Relaxed surfaces of Co3Ni9P4 (P1)

Miller indices refer to the conventional cell with roughly a = 4.4 Å, b = 6.7 Å, c = 6.7 Å, alpha = 83.8°, beta = 71.0°, gamma = 70.9°. A slab's termination, or an adsorbate's site, needn't be the most stable one. Unless it was free, the lattice is the bulk crystal's, which may come from another functional.

A (111) slab (18 Co, 54 Ni and 24 P atoms), relaxed in r2SCAN with the first 36 atoms held:
96
Lattice="8.9167 0 0 0.0127 9.8982 0 0 0 25.6454" pbc="T T F"
Ni 1.721 4.918 10.85
Ni 6.185 9.867 10.85
Ni 5.457 2.787 10.903
Ni 1.005 7.736 10.903
Ni 3.684 1.102 11.384
P 3.284 3.38 11.39
Ni 8.148 6.051 11.384
P 7.749 8.33 11.39
P 7.037 4.204 11.784
P 2.585 9.153 11.784
Ni 7.663 2.021 11.861
Ni 3.211 6.97 11.861
Ni 4.871 4.947 11.964
Ni 0.419 9.896 11.964
Co 1.363 2.494 12.126
Co 5.828 7.443 12.126
P 5.616 1.211 12.566
P 1.164 6.16 12.566
Co 0.041 4.152 12.932
Co 4.506 9.101 12.932
Ni 2.681 4.682 13.168
Ni 7.145 9.631 13.168
Ni 3.969 2.562 13.411
Ni 8.434 7.511 13.411
Ni 2.182 0.659 13.578
Ni 6.646 5.608 13.578
Ni 6.369 3.104 13.673
Ni 1.917 8.053 13.673
Co 8.678 1.817 14.113
Co 4.226 6.766 14.113
P 4.717 4.592 14.224
P 0.265 9.541 14.224
Ni 1.727 3.021 14.743
Ni 6.192 7.971 14.743
Ni 5.464 0.891 14.796
Ni 1.012 5.84 14.796
P 7.752 0.351 7.443
Ni 5.385 4.73 7.38
P 3.3 5.3 7.443
Ni 0.933 9.679 7.38
Ni 3.532 3.049 7.657
Ni 7.996 7.998 7.657
P 2.509 1.164 7.797
P 6.974 6.113 7.797
Ni 0.362 2.019 8.131
Ni 7.71 3.964 8.057
Ni 4.827 6.968 8.131
Ni 3.258 8.913 8.057
Co 1.403 4.389 8.36
Co 5.867 9.338 8.36
P 5.568 3.016 8.579
P 1.116 7.965 8.579
Co 4.419 1.087 9.032
Co 8.884 6.036 9.032
Ni 7.057 1.606 9.183
Ni 2.605 6.555 9.183
Ni 3.963 4.481 9.588
Ni 8.428 9.43 9.588
Ni 2.171 2.53 9.721
Ni 6.636 7.479 9.721
Ni 1.909 0.047 9.816
Ni 6.374 4.996 9.816
Co 8.665 3.699 10.206
Co 4.213 8.648 10.206
P 0.232 1.533 10.305
P 4.696 6.482 10.305
P 3.296 1.486 15.276
Ni 8.178 4.131 15.292
P 7.761 6.435 15.276
Ni 3.726 9.08 15.292
Ni 7.648 0.108 15.725
P 7.04 2.303 15.708
Ni 3.196 5.057 15.725
P 2.588 7.252 15.708
Ni 4.842 3.038 15.818
Ni 0.39 7.987 15.818
Co 1.356 0.627 15.949
Co 5.821 5.576 15.949
P 1.141 4.29 16.618
P 5.606 9.239 16.618
Co 0.023 2.262 16.943
Co 4.487 7.211 16.943
Ni 2.69 2.84 17.075
Ni 7.155 7.789 17.075
Ni 3.976 0.726 17.237
Ni 8.44 5.675 17.237
Ni 6.62 3.745 17.398
Ni 2.169 8.695 17.398
Ni 6.408 1.222 17.507
Ni 1.956 6.172 17.507
Co 4.317 4.778 17.838
Co 8.782 9.727 17.838
P 4.759 2.614 18.16
P 0.307 7.563 18.16
Ni 1.751 1.02 18.283
Ni 6.216 5.969 18.283

A (111) slab (18 Co, 54 Ni and 24 P atoms), relaxed in r2SCAN with the first 48 atoms held:
96
Lattice="8.9167 0 0 0.0127 9.8982 0 0 0 25.6454" pbc="T T F"
Ni 5.385 4.73 6.13
Ni 0.933 9.679 6.13
P 7.752 0.351 6.193
P 3.3 5.3 6.193
Ni 3.532 3.049 6.407
Ni 7.996 7.998 6.407
P 2.509 1.164 6.547
P 6.974 6.113 6.547
Ni 7.71 3.964 6.807
Ni 3.258 8.913 6.807
Ni 0.362 2.019 6.881
Ni 4.827 6.968 6.881
Co 1.403 4.389 7.11
Co 5.867 9.338 7.11
P 5.568 3.016 7.329
P 1.116 7.965 7.329
Co 4.419 1.087 7.782
Co 8.884 6.036 7.782
Ni 7.057 1.606 7.933
Ni 2.605 6.555 7.933
Ni 3.963 4.481 8.338
Ni 8.428 9.43 8.338
Ni 2.171 2.53 8.471
Ni 6.636 7.479 8.471
Ni 1.909 0.047 8.566
Ni 6.374 4.996 8.566
Co 8.665 3.699 8.956
Co 4.213 8.648 8.956
P 0.232 1.533 9.055
P 4.696 6.482 9.055
Ni 1.721 4.918 9.6
Ni 6.185 9.867 9.6
Ni 5.457 2.787 9.653
Ni 1.005 7.736 9.653
Ni 3.684 1.102 10.134
P 3.284 3.38 10.14
Ni 8.148 6.051 10.134
P 7.749 8.33 10.14
P 7.037 4.204 10.534
P 2.585 9.153 10.534
Ni 7.663 2.021 10.611
Ni 3.211 6.97 10.611
Ni 4.871 4.947 10.714
Ni 0.419 9.896 10.714
Co 1.363 2.494 10.876
Co 5.828 7.443 10.876
P 5.616 1.211 11.316
P 1.164 6.16 11.316
Co 0.035 4.147 11.696
Co 4.5 9.096 11.696
Ni 2.674 4.677 11.919
Ni 7.139 9.626 11.919
Ni 3.969 2.56 12.152
Ni 8.434 7.51 12.152
Ni 2.199 0.665 12.308
Ni 6.663 5.614 12.308
Ni 6.386 3.095 12.439
Ni 1.934 8.044 12.439
Co 8.717 1.839 12.862
Co 4.265 6.788 12.862
P 4.72 4.593 12.95
P 0.268 9.542 12.95
Ni 5.461 0.863 13.53
Ni 1.009 5.812 13.53
Ni 1.701 3.095 13.558
Ni 6.166 8.045 13.558
P 3.287 1.509 14.025
P 7.752 6.458 14.025
Ni 8.16 4.147 14.056
Ni 3.708 9.096 14.056
Ni 7.665 0.128 14.467
P 7.045 2.302 14.454
Ni 3.213 5.077 14.467
P 2.593 7.251 14.454
Ni 4.85 3.037 14.555
Ni 0.398 7.986 14.555
Co 1.353 0.638 14.68
Co 5.818 5.587 14.68
P 1.136 4.307 15.406
P 5.601 9.256 15.406
Co 0.021 2.276 15.694
Co 4.486 7.226 15.694
Ni 2.709 2.869 15.838
Ni 7.173 7.818 15.838
Ni 3.982 0.749 15.986
Ni 8.447 5.698 15.986
Ni 6.624 3.763 16.14
Ni 2.172 8.712 16.14
Ni 6.416 1.238 16.259
Ni 1.964 6.187 16.259
Co 4.324 4.793 16.585
Co 8.789 9.743 16.585
P 4.768 2.634 16.906
P 0.316 7.583 16.906
Ni 1.759 1.037 17.019
Ni 6.224 5.987 17.019

A (111) slab (18 Co, 54 Ni and 24 P atoms), relaxed in r2SCAN with the first 48 atoms held:
96
Lattice="8.9167 0 0 0.0127 9.8982 0 0 0 25.6454" pbc="T T F"
Ni 1.751 1.02 6.112
Ni 6.216 5.969 6.112
P 4.759 2.614 6.235
P 0.307 7.563 6.235
Co 4.317 4.778 6.557
Co 8.782 9.727 6.557
Ni 6.408 1.222 6.888
Ni 1.956 6.172 6.888
Ni 6.62 3.745 6.998
Ni 2.169 8.695 6.998
Ni 3.976 0.726 7.159
Ni 8.44 5.675 7.159
Ni 2.69 2.84 7.321
Ni 7.155 7.789 7.321
Co 0.023 2.262 7.453
Co 4.487 7.211 7.453
P 1.141 4.29 7.777
P 5.606 9.239 7.777
Co 1.356 0.627 8.446
Co 5.821 5.576 8.446
Ni 4.842 3.038 8.578
Ni 0.39 7.987 8.578
Ni 7.648 0.108 8.671
P 7.04 2.303 8.687
Ni 3.196 5.057 8.671
P 2.588 7.252 8.687
P 3.296 1.486 9.119
Ni 8.178 4.131 9.103
P 7.761 6.435 9.119
Ni 3.726 9.08 9.103
Ni 5.464 0.891 9.6
Ni 1.012 5.84 9.6
Ni 1.727 3.021 9.653
Ni 6.192 7.971 9.653
P 4.717 4.592 10.171
P 0.265 9.541 10.171
Co 8.678 1.817 10.283
Co 4.226 6.766 10.283
Ni 6.369 3.104 10.722
Ni 1.917 8.053 10.722
Ni 2.182 0.659 10.817
Ni 6.646 5.608 10.817
Ni 3.969 2.562 10.985
Ni 8.434 7.511 10.985
Ni 2.681 4.682 11.228
Ni 7.145 9.631 11.228
Co 0.041 4.152 11.463
Co 4.506 9.101 11.463
P 5.626 1.226 11.823
P 1.174 6.175 11.823
Co 1.352 2.49 12.263
Co 5.816 7.439 12.263
Ni 4.867 4.936 12.422
Ni 0.415 9.885 12.422
Ni 7.662 2.019 12.545
Ni 3.21 6.968 12.545
P 7.028 4.201 12.616
P 2.576 9.15 12.616
Ni 3.704 1.094 13.006
P 3.295 3.368 12.994
Ni 8.169 6.043 13.006
P 7.759 8.317 12.994
Ni 1.708 4.916 13.534
Ni 6.172 9.865 13.534
Ni 5.476 2.785 13.554
Ni 1.024 7.734 13.554
P 0.233 1.526 14.091
P 4.698 6.475 14.091
Co 8.662 3.695 14.194
Co 4.21 8.645 14.194
Ni 1.911 0.053 14.583
Ni 6.375 5.002 14.583
Ni 2.174 2.531 14.665
Ni 6.639 7.48 14.665
Ni 3.96 4.474 14.803
Ni 8.425 9.423 14.803
Ni 7.06 1.595 15.221
Ni 2.608 6.544 15.221
Co 4.417 1.079 15.366
Co 8.881 6.028 15.366
P 5.572 3.003 15.841
P 1.12 7.952 15.841
Co 1.403 4.382 16.032
Co 5.867 9.331 16.032
Ni 0.368 2.017 16.263
Ni 7.706 3.958 16.342
Ni 4.833 6.966 16.263
Ni 3.254 8.907 16.342
P 2.508 1.16 16.598
P 6.973 6.109 16.598
Ni 3.532 3.043 16.741
Ni 7.997 7.993 16.741
P 7.752 0.343 16.954
Ni 5.384 4.728 17.018
P 3.3 5.292 16.954
Ni 0.932 9.677 17.018

A (111) slab with H added as an adsorbate (18 Co, 1 H, 54 Ni and 24 P atoms, net moment 0.5 μB), relaxed in r2SCAN with the first 48 atoms held:
97
Lattice="8.9167 0 0 0.0127 9.8982 0 0 0 25.6454" pbc="T T F"
Ni 1.751 1.02 6.112
Ni 6.216 5.969 6.112
P 4.759 2.614 6.235
P 0.307 7.563 6.235
Co 4.317 4.778 6.557
Co 8.782 9.727 6.557
Ni 6.408 1.222 6.888
Ni 1.956 6.172 6.888
Ni 6.62 3.745 6.998
Ni 2.169 8.695 6.998
Ni 3.976 0.726 7.159
Ni 8.44 5.675 7.159
Ni 2.69 2.84 7.321
Ni 7.155 7.789 7.321
Co 0.023 2.262 7.453
Co 4.487 7.211 7.453
P 1.141 4.29 7.777
P 5.606 9.239 7.777
Co 1.356 0.627 8.446
Co 5.821 5.576 8.446
Ni 4.842 3.038 8.578
Ni 0.39 7.987 8.578
Ni 7.648 0.108 8.671
P 7.04 2.303 8.687
Ni 3.196 5.057 8.671
P 2.588 7.252 8.687
P 3.296 1.486 9.119
Ni 8.178 4.131 9.103
P 7.761 6.435 9.119
Ni 3.726 9.08 9.103
Ni 5.464 0.891 9.6
Ni 1.012 5.84 9.6
Ni 1.727 3.021 9.653
Ni 6.192 7.971 9.653
P 4.717 4.592 10.171
P 0.265 9.541 10.171
Co 8.678 1.817 10.283
Co 4.226 6.766 10.283
Ni 6.369 3.104 10.722
Ni 1.917 8.053 10.722
Ni 2.182 0.659 10.817
Ni 6.646 5.608 10.817
Ni 3.969 2.562 10.985
Ni 8.434 7.511 10.985
Ni 2.681 4.682 11.228
Ni 7.145 9.631 11.228
Co 0.041 4.152 11.463
Co 4.506 9.101 11.463
P 5.626 1.223 11.825
P 1.174 6.174 11.822
Co 1.35 2.488 12.263
Co 5.814 7.439 12.267
Ni 4.866 4.943 12.426
Ni 0.412 9.882 12.423
Ni 7.663 2.02 12.545
Ni 3.213 6.964 12.545
P 7.028 4.202 12.615
P 2.577 9.148 12.608
Ni 3.698 1.097 12.997
P 3.293 3.366 12.992
Ni 8.169 6.041 13.007
P 7.757 8.31 13
Ni 5.474 2.783 13.548
Ni 1.707 4.91 13.531
Ni 6.176 9.861 13.536
Ni 1.025 7.728 13.551
P 0.232 1.519 14.092
P 4.69 6.475 14.117
Co 8.667 3.691 14.192
Co 4.212 8.65 14.171
Ni 1.928 0.022 14.587
Ni 6.377 4.996 14.582
Ni 2.174 2.515 14.664
Ni 6.628 7.468 14.675
Ni 3.962 4.461 14.802
Ni 8.426 9.421 14.801
Ni 7.052 1.584 15.217
Ni 2.625 6.53 15.207
Co 4.412 1.087 15.341
Co 8.898 6.022 15.363
P 5.58 3.001 15.84
P 1.152 7.954 15.837
Co 1.414 4.371 16.031
Co 5.882 9.333 16.065
Ni 0.364 2.012 16.263
Ni 7.711 3.95 16.337
Ni 4.836 6.985 16.352
Ni 3.281 8.944 16.378
P 2.503 1.166 16.599
P 6.991 6.094 16.599
Ni 3.538 3.04 16.746
Ni 8.015 7.983 16.722
P 7.755 0.345 16.949
Ni 5.388 4.725 17.007
P 3.307 5.288 16.956
Ni 0.928 9.676 17.016
H 4.68 8.512 17.106

A (111) slab with H added as an adsorbate (18 Co, 1 H, 54 Ni and 24 P atoms, net moment 0.2 μB), relaxed in r2SCAN with the first 48 atoms held:
97
Lattice="8.9167 0 0 0.0127 9.8982 0 0 0 25.6454" pbc="T T F"
Ni 5.385 4.73 6.13
Ni 0.933 9.679 6.13
P 7.752 0.351 6.193
P 3.3 5.3 6.193
Ni 3.532 3.049 6.407
Ni 7.996 7.998 6.407
P 2.509 1.164 6.547
P 6.974 6.113 6.547
Ni 7.71 3.964 6.807
Ni 3.258 8.913 6.807
Ni 0.362 2.019 6.881
Ni 4.827 6.968 6.881
Co 1.403 4.389 7.11
Co 5.867 9.338 7.11
P 5.568 3.016 7.329
P 1.116 7.965 7.329
Co 4.419 1.087 7.782
Co 8.884 6.036 7.782
Ni 7.057 1.606 7.933
Ni 2.605 6.555 7.933
Ni 3.963 4.481 8.338
Ni 8.428 9.43 8.338
Ni 2.171 2.53 8.471
Ni 6.636 7.479 8.471
Ni 1.909 0.047 8.566
Ni 6.374 4.996 8.566
Co 8.665 3.699 8.956
Co 4.213 8.648 8.956
P 0.232 1.533 9.055
P 4.696 6.482 9.055
Ni 1.721 4.918 9.6
Ni 6.185 9.867 9.6
Ni 5.457 2.787 9.653
Ni 1.005 7.736 9.653
Ni 3.684 1.102 10.134
P 3.284 3.38 10.14
Ni 8.148 6.051 10.134
P 7.749 8.33 10.14
P 7.037 4.204 10.534
P 2.585 9.153 10.534
Ni 7.663 2.021 10.611
Ni 3.211 6.97 10.611
Ni 4.871 4.947 10.714
Ni 0.419 9.896 10.714
Co 1.363 2.494 10.876
Co 5.828 7.443 10.876
P 5.616 1.211 11.316
P 1.164 6.16 11.316
Co 0.034 4.147 11.702
Co 4.501 9.099 11.697
Ni 2.671 4.677 11.921
Ni 7.138 9.622 11.915
Ni 3.962 2.56 12.156
Ni 8.435 7.509 12.154
Ni 2.197 0.663 12.31
Ni 6.667 5.613 12.313
Ni 6.376 3.102 12.428
Ni 1.937 8.044 12.439
Co 8.718 1.839 12.865
P 4.716 4.596 12.95
Co 4.27 6.792 12.861
P 0.265 9.539 12.947
Ni 5.46 0.869 13.53
Ni 1.002 5.812 13.536
Ni 1.69 3.097 13.569
Ni 6.169 8.041 13.558
P 3.28 1.515 14.029
P 7.755 6.46 14.032
Ni 8.164 4.135 14.074
Ni 3.709 9.108 14.06
P 7.032 2.304 14.429
P 2.601 7.254 14.448
Ni 7.657 0.125 14.463
Ni 3.21 5.081 14.462
Ni 4.852 3.044 14.556
Ni 0.407 7.996 14.559
Co 1.336 0.64 14.68
Co 5.814 5.597 14.677
P 1.141 4.308 15.415
P 5.623 9.264 15.402
Co 4.49 7.243 15.691
Co 8.902 2.281 15.753
Ni 2.712 2.874 15.838
Ni 7.186 7.824 15.841
Ni 4.048 0.778 15.972
Ni 8.456 5.702 15.992
Ni 6.609 3.79 16.137
Ni 2.197 8.723 16.134
Ni 6.471 1.267 16.321
Ni 1.97 6.199 16.254
Co 4.312 4.814 16.582
Co 8.816 9.743 16.603
P 4.757 2.659 16.913
P 0.33 7.594 16.901
Ni 1.824 1.025 17.014
H 7.99 1.406 17.002
Ni 6.224 5.997 17.017

A (111) slab with H added as an adsorbate (18 Co, 1 H, 54 Ni and 24 P atoms, net moment 0.1 μB), relaxed in r2SCAN with the first 48 atoms held:
97
Lattice="8.9167 0 0 0.0127 9.8982 0 0 0 25.6454" pbc="T T F"
Ni 5.385 4.73 6.13
Ni 0.933 9.679 6.13
P 7.752 0.351 6.193
P 3.3 5.3 6.193
Ni 3.532 3.049 6.407
Ni 7.996 7.998 6.407
P 2.509 1.164 6.547
P 6.974 6.113 6.547
Ni 7.71 3.964 6.807
Ni 3.258 8.913 6.807
Ni 0.362 2.019 6.881
Ni 4.827 6.968 6.881
Co 1.403 4.389 7.11
Co 5.867 9.338 7.11
P 5.568 3.016 7.329
P 1.116 7.965 7.329
Co 4.419 1.087 7.782
Co 8.884 6.036 7.782
Ni 7.057 1.606 7.933
Ni 2.605 6.555 7.933
Ni 3.963 4.481 8.338
Ni 8.428 9.43 8.338
Ni 2.171 2.53 8.471
Ni 6.636 7.479 8.471
Ni 1.909 0.047 8.566
Ni 6.374 4.996 8.566
Co 8.665 3.699 8.956
Co 4.213 8.648 8.956
P 0.232 1.533 9.055
P 4.696 6.482 9.055
Ni 1.721 4.918 9.6
Ni 6.185 9.867 9.6
Ni 5.457 2.787 9.653
Ni 1.005 7.736 9.653
Ni 3.684 1.102 10.134
P 3.284 3.38 10.14
Ni 8.148 6.051 10.134
P 7.749 8.33 10.14
P 7.037 4.204 10.534
P 2.585 9.153 10.534
Ni 7.663 2.021 10.611
Ni 3.211 6.97 10.611
Ni 4.871 4.947 10.714
Ni 0.419 9.896 10.714
Co 1.363 2.494 10.876
Co 5.828 7.443 10.876
P 5.616 1.211 11.316
P 1.164 6.16 11.316
Co 0.037 4.148 11.696
Co 4.503 9.096 11.691
Ni 2.679 4.68 11.923
Ni 7.138 9.628 11.918
Ni 8.436 7.511 12.148
Ni 3.971 2.563 12.155
Ni 2.197 0.669 12.305
Ni 6.657 5.613 12.311
Ni 6.387 3.096 12.447
Ni 1.934 8.045 12.434
Co 8.715 1.842 12.865
Co 4.263 6.781 12.859
P 0.269 9.546 12.946
P 4.719 4.586 12.958
Ni 5.46 0.869 13.534
Ni 1.022 5.81 13.535
Ni 6.176 8.029 13.539
Ni 1.703 3.101 13.558
P 3.286 1.504 14.02
P 7.763 6.454 14.013
Ni 3.713 9.086 14.039
Ni 8.172 4.137 14.054
P 2.597 7.252 14.445
Ni 7.662 0.121 14.461
P 7.049 2.297 14.463
Ni 3.242 5.079 14.512
Ni 0.401 7.993 14.546
Ni 4.851 3.036 14.578
Co 1.347 0.649 14.68
Co 5.856 5.545 14.715
P 1.144 4.303 15.417
P 5.607 9.235 15.381
Co 0.023 2.28 15.719
Co 4.499 7.206 15.667
Ni 2.713 2.851 15.834
Ni 7.167 7.793 15.821
Ni 3.977 0.707 15.974
Ni 8.391 5.673 15.989
Ni 2.16 8.718 16.13
Ni 6.648 3.709 16.152
Ni 1.887 6.219 16.21
Ni 6.419 1.201 16.266
Co 4.358 4.702 16.648
Co 8.78 9.744 16.585
P 4.758 2.558 16.905
P 0.274 7.577 16.9
Ni 1.765 1.025 17.024
Ni 6.198 5.994 17.077
H 4.971 5.52 17.984

A (111) slab with CO added as an adsorbate (1 C, 18 Co, 54 Ni, 1 O and 24 P atoms, net moment 0.9 μB), relaxed in r2SCAN with the first 48 atoms held:
98
Lattice="8.9167 0 0 0.0127 9.8982 0 0 0 25.6454" pbc="T T F"
Ni 5.385 4.73 6.13
Ni 0.933 9.679 6.13
P 7.752 0.351 6.193
P 3.3 5.3 6.193
Ni 3.532 3.049 6.407
Ni 7.996 7.998 6.407
P 2.509 1.164 6.547
P 6.974 6.113 6.547
Ni 7.71 3.964 6.807
Ni 3.258 8.913 6.807
Ni 0.362 2.019 6.881
Ni 4.827 6.968 6.881
Co 1.403 4.389 7.11
Co 5.867 9.338 7.11
P 5.568 3.016 7.329
P 1.116 7.965 7.329
Co 4.419 1.087 7.782
Co 8.884 6.036 7.782
Ni 7.057 1.606 7.933
Ni 2.605 6.555 7.933
Ni 3.963 4.481 8.338
Ni 8.428 9.43 8.338
Ni 2.171 2.53 8.471
Ni 6.636 7.479 8.471
Ni 1.909 0.047 8.566
Ni 6.374 4.996 8.566
Co 8.665 3.699 8.956
Co 4.213 8.648 8.956
P 0.232 1.533 9.055
P 4.696 6.482 9.055
Ni 1.721 4.918 9.6
Ni 6.185 9.867 9.6
Ni 5.457 2.787 9.653
Ni 1.005 7.736 9.653
Ni 3.684 1.102 10.134
P 3.284 3.38 10.14
Ni 8.148 6.051 10.134
P 7.749 8.33 10.14
P 7.037 4.204 10.534
P 2.585 9.153 10.534
Ni 7.663 2.021 10.611
Ni 3.211 6.97 10.611
Ni 4.871 4.947 10.714
Ni 0.419 9.896 10.714
Co 1.363 2.494 10.876
Co 5.828 7.443 10.876
P 5.616 1.211 11.316
P 1.164 6.16 11.316
Co 0.037 4.148 11.694
Co 4.502 9.098 11.695
Ni 2.674 4.68 11.918
Ni 7.143 9.628 11.922
Ni 3.97 2.562 12.15
Ni 8.432 7.51 12.154
Ni 2.196 0.666 12.308
Ni 6.663 5.616 12.307
Ni 6.385 3.094 12.435
Ni 1.933 8.045 12.442
Co 8.719 1.839 12.863
P 4.721 4.599 12.946
Co 4.263 6.792 12.864
P 0.265 9.538 12.955
Ni 5.469 0.862 13.534
Ni 1.709 3.085 13.548
Ni 1.006 5.817 13.536
Ni 6.168 8.05 13.562
P 3.302 1.503 14.02
Ni 8.157 4.141 14.041
P 7.749 6.456 14.025
Ni 3.716 9.092 14.054
Ni 7.686 0.13 14.498
P 7.04 2.301 14.453
Ni 4.854 3.046 14.545
Ni 3.211 5.074 14.461
P 2.595 7.247 14.457
Ni 0.395 7.988 14.566
Co 1.38 0.618 14.692
Co 5.809 5.602 14.679
P 1.145 4.295 15.385
P 5.609 9.258 15.412
Co 0.029 2.275 15.654
Co 4.485 7.235 15.712
Ni 2.713 2.852 15.82
Ni 7.182 7.814 15.844
Ni 3.945 0.73 15.998
Ni 8.444 5.667 15.977
Ni 6.612 3.768 16.132
Ni 2.189 8.681 16.124
Ni 6.365 1.255 16.239
Ni 1.972 6.161 16.267
Co 4.315 4.797 16.585
Co 8.804 9.673 16.633
P 4.738 2.63 16.904
P 0.313 7.529 16.894
Ni 6.227 5.981 17.02
Ni 1.724 1.07 17.052
C 0.173 0.832 18.123
O 8.788 1.221 19.181

A (111) slab with CO added as an adsorbate (1 C, 18 Co, 54 Ni, 1 O and 24 P atoms, net moment 1.3 μB), relaxed in r2SCAN with the first 48 atoms held:
98
Lattice="8.9167 0 0 0.0127 9.8982 0 0 0 25.6454" pbc="T T F"
Ni 5.385 4.73 6.13
Ni 0.933 9.679 6.13
P 7.752 0.351 6.193
P 3.3 5.3 6.193
Ni 3.532 3.049 6.407
Ni 7.996 7.998 6.407
P 2.509 1.164 6.547
P 6.974 6.113 6.547
Ni 7.71 3.964 6.807
Ni 3.258 8.913 6.807
Ni 0.362 2.019 6.881
Ni 4.827 6.968 6.881
Co 1.403 4.389 7.11
Co 5.867 9.338 7.11
P 5.568 3.016 7.329
P 1.116 7.965 7.329
Co 4.419 1.087 7.782
Co 8.884 6.036 7.782
Ni 7.057 1.606 7.933
Ni 2.605 6.555 7.933
Ni 3.963 4.481 8.338
Ni 8.428 9.43 8.338
Ni 2.171 2.53 8.471
Ni 6.636 7.479 8.471
Ni 1.909 0.047 8.566
Ni 6.374 4.996 8.566
Co 8.665 3.699 8.956
Co 4.213 8.648 8.956
P 0.232 1.533 9.055
P 4.696 6.482 9.055
Ni 1.721 4.918 9.6
Ni 6.185 9.867 9.6
Ni 5.457 2.787 9.653
Ni 1.005 7.736 9.653
Ni 3.684 1.102 10.134
P 3.284 3.38 10.14
Ni 8.148 6.051 10.134
P 7.749 8.33 10.14
P 7.037 4.204 10.534
P 2.585 9.153 10.534
Ni 7.663 2.021 10.611
Ni 3.211 6.97 10.611
Ni 4.871 4.947 10.714
Ni 0.419 9.896 10.714
Co 1.363 2.494 10.876
Co 5.828 7.443 10.876
P 5.616 1.211 11.316
P 1.164 6.16 11.316
Co 0.036 4.149 11.696
Co 4.499 9.097 11.701
Ni 2.676 4.678 11.918
Ni 7.138 9.628 11.919
Ni 3.967 2.56 12.154
Ni 8.437 7.511 12.151
Ni 2.199 0.665 12.31
Ni 6.662 5.616 12.309
Ni 6.385 3.097 12.439
Ni 1.939 8.045 12.439
Co 8.714 1.842 12.864
P 4.721 4.591 12.949
Co 4.269 6.783 12.855
P 0.271 9.546 12.948
Ni 5.46 0.866 13.535
Ni 1.011 5.812 13.532
Ni 1.704 3.094 13.551
Ni 6.162 8.035 13.551
P 3.291 1.497 14.027
P 7.759 6.463 14.021
Ni 8.168 4.143 14.056
Ni 3.727 9.078 14.074
P 2.606 7.246 14.447
Ni 7.663 0.124 14.458
P 7.046 2.3 14.454
Ni 3.219 5.068 14.469
Ni 0.421 7.996 14.547
Ni 4.843 3.042 14.557
Co 1.347 0.655 14.683
Co 5.828 5.579 14.69
P 1.145 4.307 15.407
P 5.607 9.24 15.409
Co 0.018 2.289 15.712
Ni 2.704 2.853 15.834
Co 4.459 7.224 15.754
Ni 7.197 7.823 15.806
Ni 3.982 0.734 15.997
Ni 8.424 5.694 15.987
Ni 6.629 3.73 16.12
Ni 2.156 8.731 16.144
Ni 1.923 6.213 16.227
Ni 6.421 1.223 16.26
Co 4.29 4.763 16.631
Co 8.774 9.758 16.583
P 4.769 2.621 16.892
P 0.287 7.589 16.904
Ni 1.76 1.034 17.031
Ni 6.204 6.017 17.009
C 4.493 6.328 17.717
O 4.129 6.819 18.729

A (111) slab with CO added as an adsorbate (1 C, 18 Co, 54 Ni, 1 O and 24 P atoms, net moment 0.2 μB), relaxed in r2SCAN with the first 48 atoms held:
98
Lattice="8.9167 0 0 0.0127 9.8982 0 0 0 25.6454" pbc="T T F"
Ni 1.751 1.02 6.112
Ni 6.216 5.969 6.112
P 4.759 2.614 6.235
P 0.307 7.563 6.235
Co 4.317 4.778 6.557
Co 8.782 9.727 6.557
Ni 6.408 1.222 6.888
Ni 1.956 6.172 6.888
Ni 6.62 3.745 6.998
Ni 2.169 8.695 6.998
Ni 3.976 0.726 7.159
Ni 8.44 5.675 7.159
Ni 2.69 2.84 7.321
Ni 7.155 7.789 7.321
Co 0.023 2.262 7.453
Co 4.487 7.211 7.453
P 1.141 4.29 7.777
P 5.606 9.239 7.777
Co 1.356 0.627 8.446
Co 5.821 5.576 8.446
Ni 4.842 3.038 8.578
Ni 0.39 7.987 8.578
Ni 7.648 0.108 8.671
P 7.04 2.303 8.687
Ni 3.196 5.057 8.671
P 2.588 7.252 8.687
P 3.296 1.486 9.119
Ni 8.178 4.131 9.103
P 7.761 6.435 9.119
Ni 3.726 9.08 9.103
Ni 5.464 0.891 9.6
Ni 1.012 5.84 9.6
Ni 1.727 3.021 9.653
Ni 6.192 7.971 9.653
P 4.717 4.592 10.171
P 0.265 9.541 10.171
Co 8.678 1.817 10.283
Co 4.226 6.766 10.283
Ni 6.369 3.104 10.722
Ni 1.917 8.053 10.722
Ni 2.182 0.659 10.817
Ni 6.646 5.608 10.817
Ni 3.969 2.562 10.985
Ni 8.434 7.511 10.985
Ni 2.681 4.682 11.228
Ni 7.145 9.631 11.228
Co 0.041 4.152 11.463
Co 4.506 9.101 11.463
P 5.626 1.226 11.822
P 1.174 6.171 11.823
Co 1.35 2.489 12.265
Co 5.814 7.436 12.264
Ni 4.867 4.931 12.425
Ni 0.414 9.889 12.419
Ni 7.666 2.017 12.54
Ni 3.213 6.969 12.545
P 7.033 4.198 12.613
P 2.576 9.151 12.611
Ni 3.704 1.094 13.011
P 3.292 3.357 13.009
Ni 8.161 6.045 12.994
P 7.756 8.313 12.991
Ni 1.718 4.916 13.533
Ni 1.022 7.732 13.543
Ni 6.172 9.861 13.53
Ni 5.484 2.779 13.554
P 0.22 1.519 14.11
P 4.706 6.471 14.09
Co 8.683 3.694 14.181
Co 4.213 8.643 14.195
Ni 1.911 0.041 14.572
Ni 6.415 4.954 14.608
Ni 2.131 2.514 14.689
Ni 6.638 7.465 14.665
Ni 3.972 4.48 14.796
Ni 8.428 9.408 14.796
Ni 7.103 1.589 15.199
Ni 2.614 6.551 15.209
Co 8.875 6.044 15.336
Co 4.437 1.085 15.362
P 5.601 3.006 15.835
P 1.134 7.966 15.838
Co 1.444 4.424 16.029
Co 5.874 9.333 16.027
Ni 4.832 6.966 16.27
Ni 3.25 8.909 16.338
Ni 7.751 4.008 16.437
Ni 0.384 2.157 16.503
P 2.528 1.158 16.589
P 6.96 6.139 16.595
Ni 3.548 3.047 16.717
Ni 8.017 7.995 16.745
P 7.75 0.331 16.945
P 3.32 5.306 16.949
Ni 5.394 4.725 17.031
Ni 0.93 9.708 16.991
C 8.761 3.402 17.852
O 0.049 3.53 18.991
